Relaxed structures from a DFT study of one Ne atom in amorphous AlN

They can include metastable forms, forms that only their symmetry keeps from distorting, and reference structures, such as a clean host or a free molecule. Many lattices were held, and may come from another functional. Learned potentials proposed many of the starting structures, and made any amorphous part.

A cell of the film with one added Ne (54 Al, 54 N and 1 Ne atoms), relaxed in r2SCAN+rVV10:
109
Lattice="10.7429 0.1716 0.0752 0.1705 10.4716 0.0191 0.0749 0.0191 10.5014" pbc="T T T"
Al 5.029 0.617 0.09
N 8.391 3.418 0.134
Al 0.586 6.993 0.276
Al 6.803 7.562 0.365
Al 3.674 3.263 0.74
N 5.193 6.721 0.679
N 2.381 7.708 0.674
Al 7.905 0.298 0.889
N 8.104 6.379 0.962
Al 4.152 8.214 0.977
N 10.512 8.712 1.011
Al 2.671 5.923 1.287
N 7.465 9.069 1.369
N 5.341 3.696 1.475
N 0.822 5.731 1.526
N 2.023 0.054 1.732
N 10.547 2.7 1.692
Al 8.96 7.987 1.76
N 5.103 0.657 1.926
Al 8.708 2.999 1.991
Al 1.42 8.823 1.957
N 2.401 3.11 2.133
Al 0.765 4.022 2.086
Al 5.268 5.433 2.123
N 7.721 1.487 2.218
Al 1.262 1.614 2.394
Al 5.932 2.241 2.36
N 4.418 8.703 2.717
Al 6.167 9.547 2.745
Al 8.157 5.788 2.801
N 3.566 5.725 2.882
Al 3.8 10.473 2.862
Al 0.396 6.369 3.211
N 9.337 7.119 3.374
N 8.604 4.116 3.504
N 6.451 5.833 3.529
Al 2.762 4.214 3.646
N 1.574 7.854 3.587
Al 3.491 7.368 3.78
N 0.767 4.61 3.907
Al 7.535 1.129 4.064
N 0.829 1.561 4.194
N 6.192 2.447 4.206
N 6.984 9.922 4.327
Al 6.776 4.165 4.399
Al 10.121 3.33 4.612
N 3.72 0.498 4.657
N 8.945 1.806 5.005
N 3.39 3.191 5.013
Al 10.369 0.642 5.08
Al 9.131 7.663 5.143
Al 2.359 1.645 5.204
Al 6.006 6.585 5.206
Al 4.815 2.025 5.265
N 4.534 7.749 5.332
N 10.093 9.316 5.268
Al 0.964 8.166 5.353
Al 0.844 5.22 5.706
N 2.57 5.855 5.781
Al 4.005 9.528 5.82
N 5.791 4.849 6.011
Al 6.814 9.265 5.996
N 7.464 7.472 6.126
N 10.598 6.93 6.166
Al 3.727 4.502 6.253
N 10.669 3.868 6.405
N 2.275 8.891 6.502
Al 3.299 7.231 6.673
Al 8.796 1.627 6.798
N 10.483 0.78 7.048
Al 9.662 9.708 7.024
N 2.351 1.398 7.092
N 5.306 9.754 7.148
N 5.28 2.275 7.212
N 7.913 10.458 7.178
Al 1.206 2.835 7.426
Al 6.37 3.852 7.501
Al 1.579 10.365 7.501
Al 6.091 0.739 7.749
N 8.092 2.953 7.835
N 2.823 3.924 7.783
Al 9.613 4.143 7.93
Al 7.325 6.622 7.891
Al 10.263 7.029 8.054
Al 3.632 2.287 8.169
N 8.912 5.779 8.421
N 3.93 7.228 8.442
N 9.664 8.772 8.6
Al 5.104 8.67 8.652
N 6.322 5.175 8.861
Al 7.938 9.524 8.88
N 0.386 3.366 9.011
N 1.06 6.574 9.02
N 6.839 8.068 9.049
Al 1.876 4.778 9.106
Al 2.399 7.974 9.237
N 1.622 9.765 9.274
Al 7.945 2.109 9.501
N 6.717 0.675 9.636
Al 4.713 5.833 9.596
Al 10.583 9.801 9.907
N 3.676 1.767 10.003
Al 7.895 5.108 10.04
N 9.353 0.854 10.135
N 4.402 9.531 10.164
Al 2.666 0.159 10.372
Al 10.244 2.593 10.402
N 3.245 4.886 10.363
Ne 10.14 5.236 10.517

A cell of the film with one added Ne (54 Al, 54 N and 1 Ne atoms), relaxed in r2SCAN+rVV10:
109
Lattice="10.7071 0.0089 -0.0502 0.0083 10.5959 -0.0357 -0.0521 -0.0339 10.4276" pbc="T T T"
Al 9.738 8.933 0.036
Al 1.833 9.583 0.041
N 4.445 5.428 0.118
Al 3.632 7.254 0.065
Al 4.603 9.989 0.181
Al 6.044 1.769 0.364
N 0.105 6.037 0.442
N 5.097 8.254 0.399
N 4.103 1.984 0.534
Al 6.82 8.681 0.514
Al 0.531 4.225 0.783
Al 8.912 6.193 0.765
Al 3.62 3.826 0.851
N 6.706 3.4 1.008
Al 8.599 3.267 1.125
N 8.426 8.009 1.153
N 0.534 9.003 1.158
N 3.163 10.03 1.322
N 6.482 10.582 1.278
Al 8.487 0.3 1.46
Al 0.904 7.221 1.655
N 2.808 7.115 1.81
Al 4.245 5.952 1.999
Al 3.249 1.128 2.051
N 8.639 4.901 2.068
N 9.001 1.895 2.266
N 3.605 4.367 2.618
Al 6.962 4.406 2.66
Al 3.196 8.709 2.688
N 0.579 3.987 2.777
N 5.875 5.872 2.766
Al 0.595 10.044 2.771
N 10.404 7.022 3.047
Al 8.935 8.236 2.966
N 9.405 10.044 2.997
N 1.551 1.201 3.143
Al 5.699 10.414 3.056
Al 10.667 2.297 3.229
Al 9.963 5.23 3.296
N 4.521 1.233 3.404
N 4.823 8.807 3.639
Al 2.161 4.361 3.79
Al 8.557 0.924 3.852
Al 5.925 7.276 3.91
N 1.667 8.974 3.884
Al 4.886 4.533 4.179
N 6.631 3.538 4.329
N 6.908 0.37 4.436
N 7.667 7.942 4.395
Al 3.043 1.508 4.498
Al 0.809 7.419 4.497
Al 5.797 1.885 4.744
N 9.538 2.014 4.947
N 3.299 3.325 4.955
N 1.635 5.774 4.985
N 9.361 5.084 5.071
N 4.884 6.154 5.264
Al 8.368 3.541 5.395
Al 4.302 9.16 5.418
Al 8.626 6.783 5.516
Al 1.867 9.603 5.631
Al 7.312 9.553 5.585
N 3.303 0.16 5.78
Ne 0.898 3.161 5.941
Al 3.132 6.248 6.012
N 10.34 7.494 5.965
Al 0.15 5.632 6.205
N 2.856 8.126 6.265
N 5.801 8.926 6.449
Al 9.78 0.943 6.477
N 5.271 2.069 6.583
Al 5.785 7.027 6.627
Al 3.774 3.27 6.709
N 0.578 10.276 6.701
N 8.562 10.161 6.903
N 7.55 6.6 7.033
Al 10.07 8.919 7.129
N 8.139 3.509 7.286
Al 4.128 0.765 7.36
N 3.159 4.908 7.436
Al 1.257 0.935 7.892
N 10.392 1.903 7.943
N 2.744 2.138 7.905
Al 6.503 2.614 7.872
N 0.272 5.027 8.003
Al 7.396 5.037 7.976
Al 3.181 8.315 8.046
N 4.728 7.171 8.178
Al 5.583 8.85 8.345
Al 9.719 3.557 8.36
Al 1.85 4.077 8.412
N 5.826 4.247 8.532
Al 4.444 5.423 8.621
Al 8.108 7.385 8.664
N 4.106 9.991 8.673
Al 7.868 10.563 8.724
N 9.884 8.001 8.796
N 6.654 1.314 9.12
N 7.187 8.893 9.142
Al 0.468 6.673 9.181
N 2.102 7.816 9.438
N 7.783 5.798 9.694
N 1.345 0.596 9.752
Al 10.318 1.394 9.778
Al 2.639 1.918 9.78
N 9.13 0.055 10.191
N 2.002 3.655 10.237
N 9.846 3.176 10.254
Al 6.262 4.794 10.299

A cell of the film with one added Ne (54 Al, 54 N and 1 Ne atoms), relaxed in r2SCAN+rVV10:
109
Lattice="10.7071 0.0089 -0.0502 0.0083 10.5959 -0.0357 -0.0521 -0.0339 10.4276" pbc="T T T"
Al 9.73 8.977 0.039
Al 1.842 9.575 0.038
N 4.396 5.391 0.128
Al 3.577 7.19 0.086
Al 5.978 1.796 0.307
Al 4.65 9.871 0.252
N 0.108 6.025 0.437
N 5.083 8.105 0.499
Al 6.803 8.576 0.5
N 4.057 1.999 0.607
Al 8.926 6.193 0.746
Al 0.483 4.199 0.809
N 6.625 3.471 0.891
Al 8.538 3.222 1.016
Al 3.621 3.817 0.955
N 8.434 8.011 1.149
N 0.538 8.997 1.156
N 6.342 10.52 1.204
N 3.174 9.992 1.329
Al 8.314 0.306 1.412
Ne 0.215 1.507 1.427
Al 0.898 7.209 1.652
N 2.797 7.064 1.849
N 8.699 4.849 1.995
Al 4.335 6.001 2.003
Al 3.272 1.079 2.098
N 8.425 1.908 2.198
Al 7.044 4.324 2.567
Al 3.199 8.678 2.704
N 0.653 3.963 2.805
N 3.763 4.402 2.822
N 6.007 5.919 2.759
Al 0.605 10.027 2.793
Al 8.972 8.281 2.944
N 9.419 10.098 2.935
N 10.399 7.007 3.042
Al 5.72 10.466 3.077
N 1.652 1.031 3.231
Al 9.992 5.184 3.259
N 4.526 1.285 3.467
N 4.842 8.845 3.652
Al 8.631 1.034 3.751
Al 2.19 4.434 3.822
Al 6.012 7.377 3.878
N 1.686 8.937 3.905
Al 0.622 2.431 4.004
Al 5.219 4.805 4.122
N 6.697 3.602 4.318
N 6.968 0.432 4.448
N 7.729 7.995 4.392
Al 0.814 7.405 4.484
Al 3.011 1.323 4.551
Al 5.839 1.944 4.703
N 9.667 2.047 4.933
N 1.694 5.817 4.993
N 2.294 2.97 5.069
N 9.418 5.091 5.05
N 4.928 6.23 5.263
Al 8.436 3.562 5.376
Al 8.685 6.8 5.494
Al 4.336 9.144 5.455
Al 7.358 9.6 5.567
Al 1.891 9.553 5.661
N 3.346 0.099 5.881
Al 3.167 6.286 6.03
N 10.383 7.49 5.975
Al 0.208 5.611 6.199
N 2.892 8.117 6.306
N 5.104 2.233 6.444
N 5.859 8.927 6.442
Al 9.815 0.935 6.455
Al 3.421 3.193 6.557
Al 5.844 7.036 6.639
N 0.591 10.268 6.683
N 8.58 10.179 6.909
N 7.606 6.611 7.01
Al 10.087 8.923 7.131
N 8.124 3.504 7.246
Al 4.183 0.806 7.437
N 3.125 4.873 7.378
Al 6.397 2.696 7.772
Al 1.292 0.931 7.858
N 10.438 1.929 7.878
N 2.753 2.125 7.973
N 0.272 5.023 8
Al 7.431 5.055 7.959
Al 3.195 8.312 8.082
N 4.742 7.154 8.165
Al 9.723 3.556 8.311
Al 5.583 8.858 8.302
Al 1.834 4.069 8.457
N 5.842 4.317 8.485
Al 4.412 5.398 8.57
Al 8.123 7.409 8.646
Al 7.793 -0.019 8.724
N 4.123 9.956 8.727
N 9.891 8.025 8.802
N 6.485 1.31 8.974
N 7.154 8.886 9.144
Al 0.456 6.675 9.182
N 2.097 7.788 9.445
N 1.324 0.558 9.705
Al 10.287 1.378 9.684
N 7.783 5.84 9.677
Al 2.606 1.905 9.834
N 9.056 0.086 10.155
N 9.816 3.162 10.184
Al 6.231 4.862 10.238
N 1.987 3.652 10.297

A cell of the film with one added Ne (54 Al, 54 N and 1 Ne atoms), relaxed in r2SCAN+rVV10:
109
Lattice="10.7071 0.0089 -0.0502 0.0083 10.5959 -0.0357 -0.0521 -0.0339 10.4276" pbc="T T T"
Al 9.715 8.976 0.02
Al 1.853 9.569 0.045
Al 3.63 7.196 0.088
N 4.472 5.382 0.177
Al 4.6 9.885 0.23
Al 5.925 1.729 0.305
N 0.112 6.048 0.448
N 5.109 8.161 0.497
Al 6.821 8.636 0.53
N 4.063 1.992 0.63
Al 0.593 4.255 0.808
Al 8.938 6.198 0.759
N 6.756 3.339 0.966
Al 3.639 3.816 0.974
N 0.517 9.012 1.143
Al 8.703 3.279 1.158
N 8.435 8.009 1.155
N 6.434 10.587 1.252
N 3.169 9.987 1.353
Al 8.462 0.323 1.467
Al 0.899 7.232 1.653
N 2.798 7.089 1.841
Al 4.268 5.973 2.046
Al 3.201 1.086 2.091
N 8.66 4.912 2.062
N 9.024 1.899 2.289
Al 7.004 4.374 2.602
Al 3.188 8.686 2.729
N 0.597 3.996 2.762
N 3.688 4.378 2.804
N 5.938 5.893 2.785
Al 0.578 10.031 2.766
Al 8.94 8.239 2.968
N 9.384 10.042 2.986
N 1.506 1.12 3.083
N 10.409 7.034 3.053
Al 5.661 10.439 3.07
Al 0.017 2.289 3.322
Al 9.991 5.236 3.291
N 4.441 1.23 3.467
N 4.824 8.82 3.677
Al 8.582 0.934 3.865
Al 2.119 4.305 3.877
Al 5.966 7.333 3.916
N 1.668 8.983 3.918
Al 5.119 4.732 4.142
N 6.664 3.556 4.288
N 6.903 0.402 4.427
N 7.691 7.962 4.416
Al 0.816 7.422 4.506
Al 2.899 1.371 4.56
Al 5.763 1.918 4.688
N 9.591 2.02 4.956
N 1.659 5.799 4.983
N 2.568 3.052 5.12
N 9.39 5.087 5.064
N 4.918 6.194 5.284
Al 8.419 3.538 5.384
Al 8.656 6.783 5.528
Al 4.31 9.164 5.478
Al 7.314 9.575 5.582
Al 1.884 9.563 5.7
N 3.324 0.121 5.907
Al 3.145 6.237 6.024
N 10.357 7.49 5.983
Al 0.196 5.603 6.195
N 2.873 8.087 6.301
N 5.155 2.199 6.435
Al 9.833 0.966 6.495
N 5.825 8.924 6.487
Al 3.544 3.187 6.61
Al 5.813 7.025 6.664
N 0.586 10.268 6.74
N 8.561 10.19 6.9
N 7.574 6.582 7.04
Al 10.069 8.924 7.139
N 8.141 3.485 7.253
N 3.178 4.876 7.411
Al 4.3 0.786 7.529
Al 6.376 2.647 7.731
Al 1.335 0.938 7.89
N 10.467 1.936 7.943
N 2.806 2.126 8.012
N 0.309 5.035 8.005
Al 7.423 5.014 7.977
Al 3.167 8.266 8.083
N 4.738 7.125 8.21
Al 9.803 3.59 8.339
Al 1.884 4.066 8.438
Al 5.55 8.822 8.371
N 5.861 4.232 8.557
Al 4.45 5.364 8.625
Al 8.116 7.366 8.67
Al 7.742 10.522 8.652
N 6.187 1.127 8.844
N 9.879 8.012 8.804
N 4.039 9.886 8.753
Al 0.471 6.677 9.191
N 7.159 8.852 9.157
Ne 8.011 2.397 9.44
N 2.097 7.759 9.471
N 7.81 5.778 9.697
N 1.355 0.587 9.776
Al 10.364 1.396 9.781
Al 2.629 1.939 9.851
N 9.039 0.115 10.144
N 9.972 3.199 10.29
N 2.065 3.705 10.283
Al 6.285 4.773 10.304

A cell of the film with one added Ne (54 Al, 54 N and 1 Ne atoms), relaxed in r2SCAN+rVV10:
109
Lattice="10.7071 0.0089 -0.0502 0.0083 10.5959 -0.0357 -0.0521 -0.0339 10.4276" pbc="T T T"
Al 9.763 8.946 0.001
Al 1.87 9.577 0.029
N 4.459 5.403 0.123
Al 3.646 7.225 0.052
Al 6.035 1.826 0.218
Al 4.673 9.93 0.223
N 0.137 6.035 0.399
N 5.13 8.177 0.43
Al 6.849 8.644 0.489
N 4.127 1.999 0.58
Al 8.959 6.202 0.71
Al 0.556 4.226 0.754
N 6.774 3.471 0.86
Al 3.644 3.823 0.91
Al 8.644 3.269 1.063
N 8.463 8.003 1.119
N 0.554 8.993 1.129
N 6.463 10.517 1.225
N 3.202 10 1.314
Al 8.487 0.291 1.431
Al 0.921 7.212 1.619
N 2.815 7.093 1.803
N 8.699 4.908 2.011
Al 4.277 5.973 1.998
Al 3.239 1.091 2.07
N 8.998 1.899 2.239
Ne 6.377 1.997 2.518
Al 7.037 4.457 2.575
N 0.609 3.98 2.718
N 3.701 4.372 2.741
Al 3.193 8.689 2.688
Al 0.591 10.023 2.741
N 5.934 5.915 2.758
Al 8.955 8.232 2.93
N 10.424 7.021 3.014
N 9.404 10.037 2.964
N 1.501 1.127 3.054
Al 5.663 10.384 3.07
Al -0.009 2.284 3.258
Al 10.01 5.225 3.254
N 4.411 1.157 3.504
N 4.815 8.791 3.65
Al 8.586 0.917 3.838
Al 2.142 4.296 3.828
Al 5.969 7.332 3.902
N 1.677 8.969 3.884
Al 5.109 4.727 4.114
N 6.652 3.591 4.32
N 6.909 0.388 4.426
N 7.702 7.961 4.374
Al 2.865 1.367 4.523
Al 0.825 7.404 4.464
Al 5.747 1.886 4.762
N 9.586 2.023 4.918
N 1.664 5.781 4.947
N 9.394 5.085 5.025
N 2.695 3.08 5.077
N 4.911 6.193 5.258
Al 8.41 3.547 5.363
Al 4.301 9.142 5.437
Al 8.67 6.788 5.483
Al 7.33 9.567 5.57
Al 1.865 9.535 5.663
N 3.286 0.1 5.851
N 10.375 7.484 5.943
Al 3.142 6.234 5.995
Al 0.196 5.59 6.164
N 2.874 8.085 6.28
Al 9.832 0.952 6.448
N 5.825 8.92 6.435
N 5.196 2.134 6.535
Al 3.603 3.214 6.611
Al 5.816 7.026 6.633
N 0.591 10.265 6.702
N 8.586 10.174 6.872
N 7.589 6.612 6.993
Al 10.086 8.917 7.102
N 8.161 3.508 7.245
Al 4.141 0.773 7.39
N 3.167 4.885 7.396
Al 6.481 2.663 7.792
Al 1.302 0.932 7.872
N 10.446 1.914 7.905
Al 7.446 5.051 7.934
N 2.774 2.126 7.958
N 0.297 5.011 7.97
Al 3.21 8.303 8.052
N 4.755 7.159 8.179
Al 9.752 3.552 8.312
Al 5.604 8.853 8.322
Al 1.865 4.042 8.397
N 5.865 4.293 8.482
Al 4.442 5.4 8.585
Al 8.14 7.403 8.622
N 4.14 9.975 8.699
Al 7.875 10.57 8.678
N 9.913 8.009 8.766
N 6.623 1.313 8.999
Al 0.495 6.673 9.142
N 7.203 8.896 9.117
N 2.124 7.802 9.43
N 7.827 5.831 9.645
N 1.366 0.588 9.746
Al 10.348 1.391 9.745
Al 2.659 1.916 9.814
N 9.13 0.07 10.155
N 9.886 3.173 10.206
N 2.043 3.664 10.249
Al 6.294 4.857 10.222

A cell of the film with one added Ne (54 Al, 54 N and 1 Ne atoms), relaxed in r2SCAN+rVV10:
109
Lattice="10.6413 0.0324 0.0757 0.0326 10.4312 -0.0131 0.0766 -0.0125 10.5771" pbc="T T T"
N 0.068 7.602 0.162
Al 9.361 9.022 0.224
Al 8.032 2.433 0.251
N 3.687 2.504 0.425
N 0.295 4.585 0.421
Al 3.341 9.022 0.427
Al 9.64 6.079 0.587
N 0.836 1.335 0.922
Al 5.586 2.252 0.906
N 4.948 9.484 0.948
N 6.936 3.653 1.143
N 3.038 5.259 1.349
Al 0.127 3.044 1.469
N 5.958 6.119 1.588
Al 7.145 7.572 1.671
N 9.09 2.226 1.833
Al 1.304 5.242 1.941
Al 0.581 8.169 1.862
Al 3.101 3.364 2.04
N 2.217 9.05 1.99
N 9.714 9.465 2.036
Al 10.106 0.765 2.194
N 8.623 6.33 2.261
Al 1.908 0.4 2.362
N 6.027 1.399 2.527
Al 7.247 4.988 2.458
Al 4.414 5.666 2.521
Al 5.56 10.037 2.492
N 1.331 3.6 2.804
N 3.032 1.592 3.05
Al 7.619 2.296 3.047
N 0.702 6.627 2.995
N 6.932 8.876 2.963
N 4.521 3.9 3.264
Al 4.668 2.022 3.522
Al 8.479 9.601 3.502
Ne 9.788 4.274 3.609
Al 3.121 8.478 3.553
N 0.489 0.741 3.772
Al 9.622 6.814 3.827
N 3.725 6.691 3.935
N 4.474 9.566 3.959
Al 1.718 2.308 4.114
N 7.334 3.958 4.143
N 8.227 0.96 4.316
Al 1.891 6.51 4.474
Al 6.035 8.568 4.527
N 9.344 8.528 4.704
Al 5.583 3.93 4.788
N 1.789 8.368 4.886
Al 0.317 9.439 4.924
Al 9.828 1.333 5.188
N 5.14 1.954 5.312
N 6.489 6.983 5.337
Al 4.416 0.011 5.566
Al 6.845 1.047 5.591
Al 8.507 4.434 5.626
N 9.412 6.074 5.614
Al 4.757 6.526 5.561
Al 8.197 7.501 5.945
N 6.187 9.817 5.854
N 2.081 2.568 5.975
N 9.765 2.978 5.979
N 1.621 5.458 5.963
Al 0.708 3.846 6.407
N 4.71 4.623 6.384
N 10.601 0.188 6.518
Al 3.927 2.729 6.531
Al 2.357 8.472 6.64
N 3.036 10.248 6.786
Al 0.19 6.334 6.885
N 3.74 7.237 6.977
Al 1.558 1.091 7.085
Al 3.058 5.503 7.18
N 7.773 4.222 7.315
N 7.351 1.207 7.388
Al 8.634 2.491 7.491
Al 6.917 9.718 7.499
N 0.78 7.998 7.636
N 8.283 8.384 7.635
Al 6.115 4.897 7.819
Al 9.978 9.318 7.76
N 10.673 4.836 8.032
N 4.343 1.899 8.163
Al 3.904 0.066 8.424
Al 4.645 7.684 8.585
N 5.475 9.426 8.648
Al 6.192 1.985 8.681
N 1.349 2.115 8.811
Al 9.003 4.557 8.755
N 2.851 4.691 8.884
N 5.972 6.444 8.875
Al 7.606 7.326 9.147
Al 1.068 4.011 9.242
N 9.187 2.679 9.318
N 5.839 3.786 9.281
Al 4.067 3.329 9.368
Al 1.307 8.481 9.435
N 10.203 10.003 9.455
Al 10.509 1.336 9.676
N 2.636 10.109 9.705
N 3.126 7.597 9.8
N 8.358 5.763 9.929
N 6.72 1.211 10.291
Al 2.366 1.392 10.287
Al 3.072 5.896 10.27
Al 6.308 9.8 10.329
Al 6.548 5.117 10.493
N 7.671 8.486 10.619

A cell of the film with one added Ne (54 Al, 54 N and 1 Ne atoms), relaxed in r2SCAN+rVV10:
109
Lattice="10.6413 0.0324 0.0757 0.0326 10.4312 -0.0131 0.0766 -0.0125 10.5771" pbc="T T T"
Al 6.561 5.005 0.057
N 0.076 7.606 0.143
N 7.551 8.475 0.064
Al 9.344 9.014 0.218
Al 7.964 2.424 0.257
N 3.608 2.454 0.406
N 0.315 4.574 0.432
Al 3.298 9.173 0.377
Al 9.677 6.058 0.571
Al 5.213 1.498 0.826
N 0.846 1.334 0.94
N 4.843 10.032 0.859
N 7.164 3.692 1.265
N 3.064 5.233 1.38
Al 0.072 3.041 1.505
Ne 4.4 7.714 1.587
N 6.053 6.057 1.675
Al 7.251 7.499 1.703
N 9.1 2.132 1.787
Al 0.592 8.177 1.846
Al 3.098 3.359 2.048
Al 1.303 5.229 1.968
N 2.221 9.099 1.976
N 9.7 9.426 2.032
Al 10.119 0.718 2.181
N 8.725 6.346 2.279
Al 1.908 0.446 2.368
N 6.005 1.4 2.527
Al 7.385 4.999 2.523
Al 5.561 10.047 2.531
Al 4.466 5.6 2.582
Al 7.589 2.377 2.907
N 1.24 3.618 2.868
N 6.896 8.849 2.919
N 0.763 6.652 2.995
N 3.034 1.636 3.065
N 4.515 3.906 3.338
Al 4.683 2.072 3.535
Al 8.451 9.605 3.487
Al 3.065 8.48 3.58
N 0.497 0.726 3.771
Al 9.69 6.814 3.841
N 4.457 9.537 3.936
N 3.734 6.69 3.958
Al 1.698 2.324 4.138
N 7.394 3.967 4.157
N 8.213 0.969 4.262
Al 1.916 6.488 4.497
Al 6.02 8.533 4.516
N 9.323 8.529 4.692
Al 5.639 3.946 4.823
N 1.76 8.359 4.902
Al 0.295 9.444 4.921
Al 9.806 1.34 5.146
N 5.152 1.951 5.318
N 6.493 6.964 5.328
Al 4.42 0.025 5.531
Al 6.856 1.047 5.549
Al 8.562 4.431 5.598
N 9.454 6.074 5.604
Al 4.758 6.514 5.583
N 6.186 9.81 5.818
Al 8.203 7.489 5.935
N 2.089 2.574 5.987
N 9.79 2.979 5.956
N 1.639 5.455 5.992
Al 0.718 3.848 6.415
N 4.726 4.625 6.412
N 10.58 0.193 6.508
Al 3.938 2.74 6.535
Al 2.35 8.488 6.641
N 3.039 10.269 6.75
Al 0.206 6.336 6.898
N 3.723 7.246 6.98
Al 1.534 1.098 7.074
Al 3.074 5.499 7.205
N 7.785 4.236 7.288
N 7.349 1.21 7.353
Al 8.632 2.499 7.461
Al 6.913 9.719 7.466
N 0.777 8.011 7.64
N 8.276 8.38 7.631
Al 9.961 9.328 7.758
Al 6.139 4.915 7.852
N 10.673 4.841 8.043
N 4.359 1.926 8.175
Al 3.901 0.096 8.381
Al 4.638 7.695 8.563
N 5.461 9.431 8.631
Al 6.222 2.02 8.664
N 1.281 2.13 8.788
Al 8.994 4.55 8.753
N 5.963 6.48 8.825
N 2.869 4.7 8.919
Al 7.587 7.299 9.143
N 9.125 2.684 9.3
N 5.889 3.803 9.319
Al 1.075 4.023 9.251
Al 4.113 3.344 9.417
Al 1.304 8.48 9.422
N 10.147 10.02 9.456
N 2.575 10.132 9.613
Al 10.428 1.361 9.661
N 8.368 5.769 9.935
N 3.168 7.638 9.851
N 6.731 1.187 10.24
Al 2.277 1.404 10.234
Al 3.091 5.912 10.301
Al 6.341 9.787 10.268

A cell of the film with one added Ne (54 Al, 54 N and 1 Ne atoms), relaxed in r2SCAN+rVV10:
109
Lattice="10.6413 0.0324 0.0757 0.0326 10.4312 -0.0131 0.0766 -0.0125 10.5771" pbc="T T T"
N 0.112 7.552 0.147
Al 9.406 9.014 0.2
Al 8.038 2.434 0.255
N 3.704 2.55 0.41
Al 3.37 9.055 0.437
N 0.231 4.511 0.456
Al 9.667 6.061 0.596
N 0.863 1.409 0.8
Al 5.572 2.396 0.888
N 5.093 9.279 0.949
N 6.999 3.73 1.197
Al 6.369 7.926 1.334
N 2.965 5.218 1.359
Al 0.024 2.904 1.525
N 5.91 6.15 1.54
N 9.009 2.095 1.812
Al 0.661 8.118 1.843
Al 2.999 3.322 2.024
Al 1.231 5.15 1.96
N 2.226 9.11 1.961
N 9.776 9.39 1.995
Al 1.599 0.45 2.253
N 8.801 6.363 2.398
N 5.957 1.485 2.485
Al 7.299 5.187 2.477
Al 4.364 5.632 2.509
Al 5.614 10.13 2.483
Al 9.387 0.601 2.816
N 1.143 3.572 2.89
Al 8.602 8.31 2.927
N 6.906 8.843 2.879
N 2.895 1.567 2.982
Al 7.534 2.498 2.97
N 0.874 6.592 3.009
N 4.438 3.888 3.248
Al 4.544 2 3.49
Al 3.139 8.563 3.526
N 0.372 0.705 3.793
N 3.823 6.753 3.92
N 4.503 9.653 3.898
Al 9.907 6.501 3.963
Al 1.637 2.272 4.121
N 7.314 4.099 4.121
N 8.225 1.263 4.277
Al 2.031 6.53 4.49
Al 6.085 8.648 4.509
N 9.473 8.265 4.559
Al 5.544 3.937 4.742
N 1.845 8.395 4.874
Al 0.309 9.396 4.854
Al 9.828 1.376 5.252
N 5.099 2.005 5.267
N 6.551 7.057 5.321
Al 4.384 0.056 5.534
Al 6.815 1.134 5.537
Al 8.52 4.365 5.635
Al 4.831 6.576 5.563
N 9.497 5.935 5.697
N 6.121 9.897 5.845
Ne 8.475 9.907 5.764
Al 8.285 7.396 5.902
N 2.076 2.569 5.953
N 9.802 2.987 6.049
N 1.68 5.478 5.978
Al 0.737 3.865 6.426
N 4.739 4.662 6.375
N 10.632 0.15 6.506
Al 3.908 2.765 6.509
Al 2.385 8.505 6.631
N 3.04 10.283 6.776
Al 0.264 6.32 6.945
N 3.781 7.276 6.972
Al 1.548 1.101 7.076
Al 3.106 5.539 7.191
N 7.779 4.209 7.34
N 7.337 1.23 7.372
Al 8.654 2.479 7.534
Al 6.902 9.718 7.461
N 0.84 7.99 7.646
N 8.328 8.351 7.601
Al 6.136 4.922 7.825
Al 10.041 9.296 7.773
N 4.359 1.96 8.137
N 10.707 4.841 8.073
Al 3.927 0.122 8.385
Al 6.197 2.049 8.649
Al 4.659 7.71 8.589
N 5.477 9.464 8.629
N 1.361 2.11 8.762
Al 9.03 4.554 8.777
N 2.847 4.723 8.892
N 6.006 6.484 8.864
Al 7.654 7.337 9.113
N 9.205 2.664 9.338
N 5.846 3.832 9.313
Al 1.063 3.973 9.275
Al 4.07 3.379 9.359
Al 1.334 8.497 9.446
N 10.296 9.973 9.455
N 2.746 10.153 9.719
Al 10.571 1.322 9.771
N 3.163 7.613 9.834
N 8.376 5.781 9.945
Al 6.34 9.905 10.234
N 6.67 1.289 10.286
Al 2.406 1.439 10.259
Al 3.001 5.91 10.297
Al 6.582 5.152 10.493
N 7.666 8.557 10.547
